Relaxed structures from a DFT study of Cr on Cu's site at the coherent twin boundary on (111) in Cu (Fm-3m)

They can include metastable forms and reference structures, such as a clean host or a free molecule. Learned potentials proposed many of the starting structures, and made any amorphous part.

A guest at one site (CrCu191, net moment 4 μB), relaxed in r2SCAN:
192
Lattice="7.5852 -4.3793 0 0 8.7586 0 0 0 33.0426" pbc="T T T"
Cu 5.066 -2.925 2.061
Cu 1.282 -0.74 2.095
Cu 3.801 -0.736 2.067
Cu 6.322 -0.72 2.067
Cu 0 1.481 2.095
Cu 2.519 1.454 2.061
Cu 5.047 1.456 2.067
Cu 3.785 3.643 2.067
Cu 6.303 3.639 2.095
Cu 1.263 3.659 2.067
Cu 0 5.85 2.061
Cu 2.538 5.835 2.067
Cu 6.321 -3.649 4.141
Cu 2.538 -1.465 4.143
Cu 5.061 -1.462 4.13
Cu 1.264 0.73 4.141
Cu 3.789 0.727 4.13
Cu 6.32 0.735 4.13
Cu 0 2.931 4.143
Cu 2.524 2.918 4.13
Cu 5.047 2.914 4.143
Cu 1.265 5.114 4.13
Cu 3.797 5.106 4.13
Cu 0 7.299 4.141
Cu 3.797 -2.192 6.198
Cu 6.322 -2.189 6.197
Cu 0 0 6.202
Cu 2.529 -0.001 6.197
Cu 5.057 0 6.193
Cu 1.263 2.19 6.197
Cu 3.788 2.187 6.198
Cu 6.32 2.19 6.197
Cu 0 4.384 6.198
Cu 2.528 4.379 6.193
Cu 5.056 4.378 6.197
Cu 1.265 6.569 6.197
Cu 5.058 -2.92 8.265
Cu 1.265 -0.73 8.265
Cu 3.793 -0.73 8.263
Cu 6.321 -0.73 8.263
Cu 0 1.46 8.265
Cu 2.527 1.459 8.265
Cu 5.057 1.46 8.263
Cu 1.264 3.65 8.263
Cu 3.792 3.649 8.263
Cu 6.32 3.649 8.265
Cu 0 5.841 8.265
Cu 2.529 5.839 8.263
Cu 3.793 -2.19 10.33
Cu 6.321 -2.189 10.331
Cu 0 0 10.331
Cu 2.528 0 10.331
Cu 5.057 0 10.329
Cu 1.264 2.19 10.331
Cu 3.793 2.19 10.33
Cu 6.321 2.19 10.331
Cu 0 4.379 10.33
Cu 2.528 4.379 10.329
Cu 5.057 4.379 10.331
Cu 1.265 6.569 10.331
Cu 6.321 -3.649 12.392
Cu 2.529 -1.46 12.392
Cu 5.057 -1.46 12.391
Cu 1.264 0.73 12.392
Cu 3.793 0.73 12.391
Cu 6.321 0.73 12.391
Cu 0 2.92 12.392
Cu 2.528 2.92 12.391
Cu 5.057 2.919 12.392
Cu 1.264 5.109 12.391
Cu 3.792 5.109 12.391
Cu 0 7.299 12.392
Cu 5.057 -2.92 14.454
Cu 1.264 -0.73 14.454
Cu 3.793 -0.73 14.454
Cu 6.321 -0.73 14.454
Cu 0 1.46 14.454
Cu 2.528 1.46 14.454
Cu 5.057 1.46 14.454
Cu 1.264 3.649 14.454
Cu 3.792 3.65 14.454
Cu 6.321 3.649 14.454
Cu 0 5.839 14.454
Cu 2.528 5.839 14.454
Cu 3.793 -2.19 16.516
Cu 6.321 -2.19 16.516
Cu 0 0 16.516
Cu 2.529 0 16.516
Cu 5.057 0 16.516
Cu 1.264 2.19 16.516
Cu 3.793 2.19 16.516
Cu 6.321 2.19 16.516
Cu 0 4.379 16.516
Cu 2.528 4.379 16.516
Cu 5.057 4.379 16.516
Cu 1.264 6.569 16.516
Cu 6.321 -3.649 18.578
Cu 2.528 -1.46 18.578
Cu 5.057 -1.459 18.578
Cu 1.264 0.73 18.578
Cu 3.793 0.73 18.578
Cu 6.321 0.73 18.578
Cu 0 2.919 18.578
Cu 2.528 2.92 18.578
Cu 5.057 2.92 18.578
Cu 1.264 5.109 18.578
Cu 3.792 5.109 18.578
Cu 0 7.299 18.578
Cu 5.057 -2.919 20.639
Cu 1.264 -0.73 20.64
Cu 3.793 -0.73 20.64
Cu 6.321 -0.73 20.64
Cu 0 1.46 20.64
Cu 2.529 1.46 20.639
Cu 5.057 1.46 20.64
Cu 1.264 3.649 20.64
Cu 3.792 3.65 20.64
Cu 6.321 3.649 20.64
Cu 0 5.839 20.639
Cu 2.528 5.839 20.64
Cu 3.793 -2.19 22.701
Cu 6.321 -2.19 22.7
Cu 0 0 22.701
Cu 2.528 0 22.7
Cu 5.057 0 22.702
Cu 1.265 2.19 22.7
Cu 3.793 2.19 22.701
Cu 6.321 2.189 22.7
Cu 0 4.379 22.701
Cu 2.528 4.379 22.702
Cu 5.057 4.38 22.7
Cu 1.264 6.569 22.7
Cu 6.32 -3.649 24.766
Cu 2.527 -1.459 24.766
Cu 5.057 -1.46 24.769
Cu 1.265 0.73 24.766
Cu 3.793 0.73 24.769
Cu 6.321 0.73 24.769
Cu 0 2.918 24.766
Cu 2.529 2.92 24.769
Cu 5.058 2.92 24.766
Cu 1.264 5.109 24.769
Cu 3.792 5.109 24.769
Cu 0 7.298 24.766
Cu 3.788 -2.187 26.833
Cu 6.32 -2.19 26.834
Cu 0 0 26.83
Cu 2.529 0.001 26.834
Cu 5.057 0 26.839
Cu 1.265 2.189 26.834
Cu 3.797 2.192 26.833
Cu 6.322 2.189 26.834
Cu 0 4.374 26.833
Cu 2.528 4.379 26.839
Cu 5.056 4.38 26.834
Cu 1.263 6.568 26.834
Cu 5.047 -2.914 28.888
Cu 1.264 -0.73 28.89
Cu 3.789 -0.727 28.902
Cu 6.32 -0.735 28.902
Cu 0 1.46 28.89
Cu 2.538 1.465 28.888
Cu 5.061 1.462 28.902
Cu 1.265 3.645 28.902
Cu 6.321 3.649 28.89
Cu 3.797 3.652 28.902
Cu 0 5.828 28.888
Cu 2.524 5.841 28.902
Cu 6.303 -3.639 30.936
Cu 1.282 0.74 30.936
Cu 0 7.278 30.936
Cu 2.519 -1.454 30.971
Cu 5.047 -1.456 30.964
Cu 3.801 0.736 30.964
Cu 6.322 0.72 30.964
Cu 0 2.909 30.971
Cu 2.538 2.923 30.964
Cu 5.066 2.925 30.971
Cu 1.263 5.099 30.964
Cu 3.785 5.115 30.964
Cu 3.793 -2.19 33.037
Cu 6.305 -2.162 33.037
Cr 0 0 33.037
Cu 2.56 0 33.037
Cu 5.057 0 33.037
Cu 1.28 2.217 33.037
Cu 3.793 2.19 33.037
Cu 6.305 2.162 33.037
Cu 0 4.379 33.037
Cu 2.528 4.379 33.037
Cu 5.025 4.379 33.037
Cu 1.28 6.541 33.037
